Relaxed surfaces of Nb3W (Fm-3m)

Miller indices refer to the conventional cell with roughly a = 6.5 Å. A slab's termination, or an adsorbate's site, needn't be the most stable one. Unless it was free, the lattice is the bulk crystal's, which may come from another functional.

A (110) slab (21 Nb and 7 W atoms), relaxed in r2SCAN:
28
Lattice="4.6125 0 0 0 6.5231 0 0 0 28.6176" pbc="T T F"
Nb 0 0 7.405
Nb 2.306 1.65 7.443
Nb 2.306 4.873 7.443
W 0 3.262 7.578
W 2.306 0 9.662
Nb 0 1.625 9.7
Nb 2.306 3.262 9.703
Nb 0 4.898 9.7
Nb 0 0 12.006
Nb 2.306 1.629 12.012
W 0 3.262 12.021
Nb 2.306 4.894 12.012
W 2.306 0 14.309
Nb 0 1.634 14.309
Nb 2.306 3.262 14.309
Nb 0 4.889 14.309
Nb 0 0 16.612
Nb 2.306 1.629 16.606
W 0 3.262 16.597
Nb 2.306 4.894 16.606
Nb 0 1.625 18.917
Nb 2.306 3.262 18.915
Nb 0 4.898 18.917
W 2.306 0 18.956
W 0 3.262 21.04
Nb 0 0 21.212
Nb 2.306 1.65 21.174
Nb 2.306 4.873 21.174

A (111) slab (24 Nb and 8 W atoms), relaxed in r2SCAN:
32
Lattice="4.6125 0 0 0 7.9891 0 0 0 29.8444" pbc="T T F"
Nb 0 0.063 7.751
Nb 0 2.714 8.447
Nb 2.306 6.588 8.455
W 2.306 1.267 9.293
W 0 5.393 9.345
Nb 2.306 3.946 10.117
Nb 0 0.023 10.304
Nb 0 2.675 11.113
Nb 2.306 6.634 11.188
Nb 2.306 1.363 12.104
Nb 0 5.294 12.104
W 0 0.002 13.043
W 2.306 3.995 13.031
Nb 0 2.671 13.978
Nb 2.306 6.651 13.99
Nb 2.306 1.336 14.92
Nb 0 5.322 14.924
Nb 0 0.006 15.854
Nb 2.306 3.986 15.867
W 0 2.662 16.813
W 2.306 6.656 16.802
Nb 2.306 1.364 17.741
Nb 0 5.295 17.74
Nb 0 0.023 18.657
Nb 2.306 3.982 18.732
Nb 2.306 6.635 19.541
Nb 0 2.712 19.728
W 2.306 1.264 20.5
W 0 5.391 20.552
Nb 0 0.07 21.389
Nb 2.306 3.944 21.397
Nb 2.306 6.594 22.094

A (331) slab (42 Nb and 14 W atoms), relaxed in r2SCAN:
56
Lattice="4.6125 0 0 0 20.1055 0 0 0 25.2555" pbc="T T F"
Nb 0 19.968 7.723
Nb 2.306 18.362 7.883
Nb 0 8.382 8.039
W 2.306 6.816 8.344
W 0 16.925 8.334
Nb 0 5.311 8.536
Nb 2.306 15.271 8.572
Nb 2.306 3.64 8.845
Nb 0 13.737 8.856
Nb 0 2.14 9.283
Nb 2.306 12.124 9.252
W 2.306 0.508 9.56
W 0 10.59 9.704
Nb 2.306 9.033 9.98
Nb 0 19.03 10.102
Nb 0 7.408 10.424
Nb 2.306 17.435 10.405
Nb 2.306 5.802 10.742
Nb 0 15.827 10.77
W 0 4.211 11.086
W 2.306 14.229 11.097
Nb 2.306 2.625 11.5
Nb 0 12.667 11.497
Nb 0 1.071 11.883
Nb 2.306 11.107 11.912
Nb 0 9.522 12.282
Nb 2.306 19.597 12.29
W 2.306 7.936 12.628
W 0 17.989 12.628
Nb 0 6.351 12.974
Nb 2.306 16.382 12.966
Nb 2.306 4.766 13.344
Nb 0 14.802 13.372
Nb 0 3.206 13.759
Nb 2.306 13.248 13.755
W 2.306 1.644 14.159
W 0 11.662 14.169
Nb 0 0.046 14.486
Nb 2.306 10.071 14.514
Nb 0 8.465 14.831
Nb 2.306 18.543 14.85
Nb 0 16.948 15.153
Nb 2.306 6.84 15.275
W 0 5.282 15.551
W 2.306 15.364 15.695
Nb 2.306 3.749 16.003
Nb 0 13.733 15.972
Nb 0 2.136 16.399
Nb 2.306 12.233 16.411
Nb 2.306 0.602 16.684
Nb 0 10.562 16.719
W 2.306 9.057 16.911
W 0 19.054 16.922
Nb 0 7.491 17.216
Nb 2.306 17.616 17.373
Nb 0 16.011 17.533

A (211) slab (24 Nb and 8 W atoms), relaxed in r2SCAN:
32
Lattice="4.6125 0 0 0 11.2983 0 0 0 24.1006" pbc="T T F"
Nb 2.306 1.084 7.536
Nb 2.306 3.985 7.502
Nb 2.306 6.673 7.52
W 2.306 9.519 7.7
Nb 0 0.018 8.652
Nb 0 2.862 8.69
W 0 5.649 8.729
Nb 0 8.478 8.728
W 2.306 1.937 10.009
Nb 2.306 7.532 10.028
Nb 2.306 4.733 10.062
Nb 2.306 10.393 10.052
Nb 0 0.978 11.389
Nb 0 3.779 11.407
Nb 0 6.603 11.422
W 0 9.44 11.41
Nb 2.306 2.788 12.711
W 2.306 5.625 12.691
Nb 2.306 8.462 12.678
Nb 2.306 11.286 12.693
Nb 0 4.671 14.048
Nb 0 10.331 14.038
W 0 1.829 14.091
Nb 0 7.532 14.073
Nb 2.306 0.904 15.41
Nb 2.306 3.748 15.449
Nb 2.306 6.587 15.373
W 2.306 9.416 15.371
W 0 5.545 16.401
Nb 0 2.682 16.565
Nb 0 8.392 16.58
Nb 0 11.079 16.598

A (210) slab (48 Nb and 16 W atoms), relaxed in r2SCAN:
64
Lattice="6.5231 0 0 0 14.5861 0 0 0 26.4489" pbc="T T F"
Nb 0 0.077 7.645
W 3.262 14.401 7.776
Nb 1.635 12.412 8.222
Nb 4.888 12.412 8.222
Nb 1.631 5.083 8.269
Nb 4.892 5.083 8.269
Nb 3.262 2.966 8.767
Nb 0 10.268 8.828
W 0 3.023 8.924
W 3.262 10.28 8.969
Nb 1.664 8.162 9.499
Nb 4.859 8.162 9.499
Nb 1.627 0.746 9.618
Nb 4.896 0.746 9.618
Nb 0 5.902 10.217
W 3.262 5.852 10.214
W 0 13.126 10.358
Nb 3.262 13.109 10.412
Nb 1.628 3.697 11.01
Nb 4.895 3.697 11.01
Nb 1.624 10.923 11.101
Nb 4.899 10.923 11.101
W 0 8.795 11.724
Nb 0 1.492 11.805
W 3.262 1.484 11.801
Nb 3.262 8.775 11.756
Nb 1.634 6.618 12.442
Nb 4.889 6.618 12.442
Nb 1.619 13.85 12.542
Nb 4.904 13.85 12.542
W 0 4.409 13.171
Nb 3.262 4.408 13.17
Nb 0 11.636 13.279
W 3.262 11.635 13.278
Nb 1.642 2.194 13.907
Nb 4.881 2.194 13.907
Nb 1.628 9.427 14.007
Nb 4.895 9.427 14.007
W 0 14.56 14.648
Nb 3.262 14.552 14.644
W 3.262 7.249 14.724
Nb 0 7.27 14.692
Nb 1.637 5.122 15.348
Nb 4.886 5.122 15.348
Nb 1.634 12.348 15.439
Nb 4.889 12.348 15.439
Nb 0 2.935 16.037
W 3.262 2.919 16.09
Nb 3.262 10.142 16.232
W 0 10.192 16.234
Nb 1.634 0.713 16.831
Nb 4.889 0.713 16.831
Nb 1.597 7.883 16.95
Nb 4.926 7.883 16.95
W 0 5.764 17.48
W 3.262 13.021 17.524
Nb 3.262 5.776 17.62
Nb 0 13.079 17.681
Nb 1.626 3.633 18.227
Nb 4.897 3.633 18.227
Nb 1.63 10.962 18.18
Nb 4.893 10.962 18.18
W 0 1.644 18.673
Nb 3.262 1.382 18.804
